Relaxed structures: Mo(110) on MgF2(101) (rutile structure)

The metal film is strained to fit the substrate, and the learned potential PET-MAD placed it. DFT then relaxed the substrate's upper half and the film's two nearest planes, with the rest of the film rigid.

The substrate's slab alone (48 F and 24 Mg atoms), relaxed in r2SCAN+rVV10:
72
Lattice="-5.5163 0 0 0 -13.8128 0 0 0 28.9884" pbc="T T F"
F -4.519 -10.591 5.502
F -1.76 -10.127 5.5
F -4.519 -5.987 5.502
F -1.76 -5.523 5.5
F -4.519 -1.383 5.502
F -1.76 -0.919 5.5
Mg -0.538 -11.379 6.284
Mg -3.295 -9.343 6.286
Mg -0.538 -6.774 6.284
Mg -3.295 -4.739 6.286
Mg -0.538 -2.17 6.284
Mg -3.295 -0.135 6.286
F -4.936 -12.913 6.948
F -2.177 -12.411 6.948
F -4.936 -8.308 6.948
F -2.177 -7.807 6.948
F -4.936 -3.704 6.948
F -2.177 -3.202 6.948
F -0.666 -10.604 8.078
F -3.423 -10.115 8.079
F -0.666 -6 8.078
F -3.423 -5.511 8.079
F -0.666 -1.396 8.078
F -3.423 -0.907 8.079
Mg -5.024 -13.785 8.784
Mg -2.265 -11.539 8.786
Mg -5.024 -9.181 8.784
Mg -2.265 -6.935 8.786
Mg -5.024 -4.577 8.784
Mg -2.265 -2.331 8.786
F -1.098 -12.904 9.56
F -3.857 -12.419 9.56
F -1.098 -8.3 9.56
F -3.857 -7.815 9.56
F -1.098 -3.696 9.56
F -3.857 -3.21 9.56
F -2.34 -10.602 10.561
F -5.098 -10.117 10.561
F -2.34 -5.998 10.561
F -5.098 -5.513 10.561
F -2.34 -1.394 10.561
F -5.098 -0.908 10.561
Mg -3.933 -11.483 11.335
Mg -1.173 -9.236 11.334
Mg -3.933 -6.878 11.335
Mg -1.173 -4.632 11.334
Mg -3.933 -2.274 11.335
Mg -1.173 -0.027 11.334
F -2.776 -12.906 12.041
F -0.017 -12.416 12.043
F -2.776 -8.302 12.041
F -0.017 -7.812 12.043
F -2.776 -3.698 12.041
F -0.017 -3.207 12.043
F -4.018 -10.613 13.174
F -1.258 -10.103 13.174
F -4.018 -6.009 13.174
F -1.258 -5.498 13.174
F -4.018 -1.405 13.174
F -1.258 -0.894 13.174
Mg -2.9 -13.678 13.835
Mg -0.142 -11.642 13.835
Mg -2.9 -9.074 13.835
Mg -0.142 -7.038 13.835
Mg -2.9 -4.47 13.835
Mg -0.142 -2.434 13.835
F -4.441 -12.898 14.618
F -1.684 -12.421 14.618
F -4.441 -8.294 14.618
F -1.684 -7.816 14.618
F -4.441 -3.69 14.618
F -1.684 -3.212 14.618

The strained film alone (44 Mo atoms), relaxed in r2SCAN+rVV10:
44
Lattice="-5.5163 0 0 0 -13.8128 0 0 0 28.9884" pbc="T T F"
Mo -0.385 -13.461 16.859
Mo -3.394 -12.205 16.859
Mo -0.887 -10.95 16.859
Mo -3.896 -9.694 16.859
Mo -1.388 -8.438 16.859
Mo -4.397 -7.183 16.859
Mo -1.89 -5.927 16.859
Mo -4.899 -4.671 16.859
Mo -2.391 -3.416 16.859
Mo -5.4 -2.16 16.859
Mo -2.893 -0.904 16.859
Mo -1.891 -12.832 19.021
Mo -4.9 -11.576 19.021
Mo -2.393 -10.321 19.021
Mo -5.402 -9.065 19.021
Mo -2.894 -7.809 19.021
Mo -0.387 -6.553 19.021
Mo -3.396 -5.298 19.021
Mo -0.888 -4.042 19.021
Mo -3.897 -2.786 19.021
Mo -1.39 -1.531 19.021
Mo -4.399 -0.275 19.021
Mo -0.386 -13.462 21.258
Mo -3.395 -12.206 21.258
Mo -0.887 -10.95 21.258
Mo -3.896 -9.695 21.258
Mo -1.389 -8.439 21.258
Mo -4.398 -7.183 21.258
Mo -1.89 -5.928 21.258
Mo -4.899 -4.672 21.258
Mo -2.392 -3.416 21.258
Mo -5.401 -2.16 21.258
Mo -2.893 -0.905 21.258
Mo -1.89 -12.834 23.481
Mo -4.899 -11.578 23.481
Mo -2.392 -10.322 23.481
Mo -5.401 -9.067 23.481
Mo -2.893 -7.811 23.481
Mo -0.386 -6.555 23.481
Mo -3.395 -5.3 23.481
Mo -0.887 -4.044 23.481
Mo -3.896 -2.788 23.481
Mo -1.389 -1.533 23.481
Mo -4.398 -0.277 23.481
